Relaxed structures from a DFT study of atomic S adsorbed on bare Ru(0001)

They can include metastable forms and reference structures, such as a clean host or a free molecule. Learned potentials proposed many of the starting structures, and made any amorphous part.

A slab (Ru64S), relaxed in rev-vdW-DF2 with the first 32 atoms held:
65
Lattice="10.8452 0 0 -5.4226 9.3922 0 0 0 23.1219" pbc="T T F"
Ru 0 1.565 5.027
Ru 2.711 1.565 5.027
Ru 5.423 1.565 5.027
Ru 8.134 1.565 5.027
Ru -1.356 3.914 5.027
Ru 1.356 3.914 5.027
Ru 4.066 3.914 5.027
Ru 6.779 3.914 5.027
Ru -2.711 6.262 5.027
Ru 0 6.262 5.027
Ru 2.711 6.262 5.027
Ru 5.423 6.262 5.027
Ru -4.066 8.609 5.027
Ru -1.356 8.609 5.027
Ru 1.356 8.609 5.027
Ru 4.066 8.609 5.027
Ru 1.356 0.783 7.164
Ru 4.066 0.783 7.164
Ru 6.779 0.783 7.164
Ru 9.49 0.783 7.164
Ru 0 3.131 7.164
Ru 2.711 3.131 7.164
Ru 5.423 3.131 7.164
Ru 8.134 3.131 7.164
Ru -1.356 5.479 7.164
Ru 1.356 5.479 7.164
Ru 4.066 5.479 7.164
Ru 6.779 5.479 7.164
Ru -2.711 7.827 7.164
Ru 0 7.827 7.164
Ru 2.711 7.827 7.164
Ru 5.423 7.827 7.164
Ru 0.007 1.559 9.298
Ru 2.718 1.561 9.293
Ru 5.43 1.561 9.297
Ru 8.142 1.554 9.297
Ru -1.35 3.913 9.3
Ru 1.363 3.909 9.293
Ru 4.074 3.91 9.292
Ru 6.783 3.914 9.297
Ru -2.703 6.257 9.274
Ru 0.004 6.257 9.3
Ru 2.72 6.258 9.298
Ru 5.434 6.253 9.298
Ru -4.053 8.604 9.298
Ru -1.354 8.605 9.297
Ru 1.37 8.608 9.297
Ru 4.066 8.61 9.295
Ru 1.365 0.772 11.359
Ru 4.066 0.775 11.358
Ru 6.773 0.786 11.355
Ru 9.506 0.788 11.357
Ru 0 3.137 11.357
Ru 2.715 3.128 11.354
Ru 5.429 3.136 11.358
Ru 8.137 3.086 11.353
Ru -1.279 5.435 11.417
Ru 6.705 5.433 11.422
Ru 1.35 5.477 11.357
Ru 4.081 5.476 11.358
Ru 0.041 7.847 11.353
Ru 2.713 7.81 11.356
Ru 5.395 7.844 11.351
Ru -2.707 7.912 11.421
S -2.708 6.258 13.041

A slab (Ru64S), relaxed in vdW-DF2 with the first 32 atoms held:
65
Lattice="11.1785 0 0 -5.5893 9.6809 0 0 0 23.8326" pbc="T T F"
Ru 0 1.613 5.181
Ru 2.795 1.613 5.181
Ru 5.589 1.613 5.181
Ru 8.384 1.613 5.181
Ru -1.398 4.034 5.181
Ru 1.398 4.034 5.181
Ru 4.191 4.034 5.181
Ru 6.987 4.034 5.181
Ru -2.795 6.455 5.181
Ru 0 6.455 5.181
Ru 2.795 6.455 5.181
Ru 5.589 6.455 5.181
Ru -4.191 8.874 5.181
Ru -1.398 8.874 5.181
Ru 1.398 8.874 5.181
Ru 4.191 8.874 5.181
Ru 1.398 0.807 7.384
Ru 4.191 0.807 7.384
Ru 6.987 0.807 7.384
Ru 9.782 0.807 7.384
Ru 0 3.227 7.384
Ru 2.795 3.227 7.384
Ru 5.589 3.227 7.384
Ru 8.384 3.227 7.384
Ru -1.398 5.647 7.384
Ru 1.398 5.647 7.384
Ru 4.191 5.647 7.384
Ru 6.987 5.647 7.384
Ru -2.795 8.068 7.384
Ru 0 8.068 7.384
Ru 2.795 8.068 7.384
Ru 5.589 8.068 7.384
Ru 0.006 1.608 9.582
Ru 2.8 1.61 9.578
Ru 5.596 1.61 9.581
Ru 8.391 1.601 9.581
Ru -1.392 4.038 9.59
Ru 1.403 4.03 9.577
Ru 4.198 4.031 9.577
Ru 6.99 4.039 9.586
Ru -0.001 6.448 9.59
Ru 5.602 6.443 9.587
Ru -2.787 6.45 9.551
Ru 2.803 6.451 9.582
Ru -4.175 8.867 9.587
Ru -1.401 8.868 9.586
Ru 1.412 8.874 9.581
Ru 4.188 8.877 9.579
Ru 1.408 0.791 11.707
Ru 4.188 0.795 11.705
Ru 6.976 0.813 11.7
Ru 9.801 0.815 11.702
Ru -0.005 3.239 11.704
Ru 2.798 3.225 11.699
Ru 5.598 3.237 11.705
Ru 8.386 3.173 11.696
Ru 1.384 5.646 11.704
Ru 4.211 5.646 11.706
Ru 2.796 8.046 11.701
Ru 0.049 8.093 11.696
Ru 5.552 8.09 11.693
Ru -1.288 5.585 11.782
Ru 6.879 5.584 11.787
Ru -2.793 8.192 11.786
S -2.792 6.451 13.396

A slab (Ru64S), relaxed in RPBE with the first 32 atoms held:
65
Lattice="10.939 0 0 -5.4695 9.4735 0 0 0 23.322" pbc="T T F"
Ru 0 1.579 5.07
Ru 2.735 1.579 5.07
Ru 5.47 1.579 5.07
Ru 8.204 1.579 5.07
Ru -1.368 3.947 5.07
Ru 1.368 3.947 5.07
Ru 4.102 3.947 5.07
Ru 6.837 3.947 5.07
Ru -2.735 6.316 5.07
Ru 0 6.316 5.07
Ru 2.735 6.316 5.07
Ru 5.469 6.316 5.07
Ru -4.102 8.684 5.07
Ru -1.368 8.684 5.07
Ru 1.368 8.684 5.07
Ru 4.102 8.684 5.07
Ru 1.368 0.79 7.226
Ru 4.102 0.79 7.226
Ru 6.837 0.79 7.226
Ru 9.572 0.79 7.226
Ru 0 3.158 7.226
Ru 2.735 3.158 7.226
Ru 5.469 3.158 7.226
Ru 8.204 3.158 7.226
Ru -1.368 5.526 7.226
Ru 1.368 5.526 7.226
Ru 4.102 5.526 7.226
Ru 6.837 5.526 7.226
Ru -2.735 7.895 7.226
Ru 0 7.895 7.226
Ru 2.735 7.895 7.226
Ru 5.47 7.895 7.226
Ru 0.008 1.573 9.378
Ru 2.742 1.575 9.374
Ru 5.478 1.575 9.378
Ru 8.213 1.566 9.378
Ru -1.361 3.948 9.382
Ru 1.375 3.943 9.374
Ru 4.11 3.944 9.373
Ru 6.842 3.948 9.379
Ru -2.727 6.311 9.351
Ru 0.004 6.311 9.382
Ru 2.744 6.312 9.378
Ru 5.482 6.306 9.38
Ru -4.087 8.678 9.38
Ru -1.366 8.679 9.379
Ru 1.383 8.683 9.378
Ru 4.101 8.685 9.376
Ru 6.832 0.793 11.449
Ru 8.207 3.111 11.447
Ru 2.739 3.155 11.447
Ru 0.043 7.915 11.447
Ru 2.737 7.877 11.45
Ru 5.441 7.912 11.444
Ru 1.378 0.778 11.453
Ru 4.099 0.78 11.452
Ru 9.588 0.795 11.451
Ru 0 3.166 11.45
Ru 5.477 3.165 11.452
Ru -1.29 5.482 11.517
Ru 1.36 5.523 11.45
Ru 4.117 5.523 11.451
Ru 6.763 5.48 11.521
Ru -2.731 7.981 11.52
S -2.732 6.312 13.143
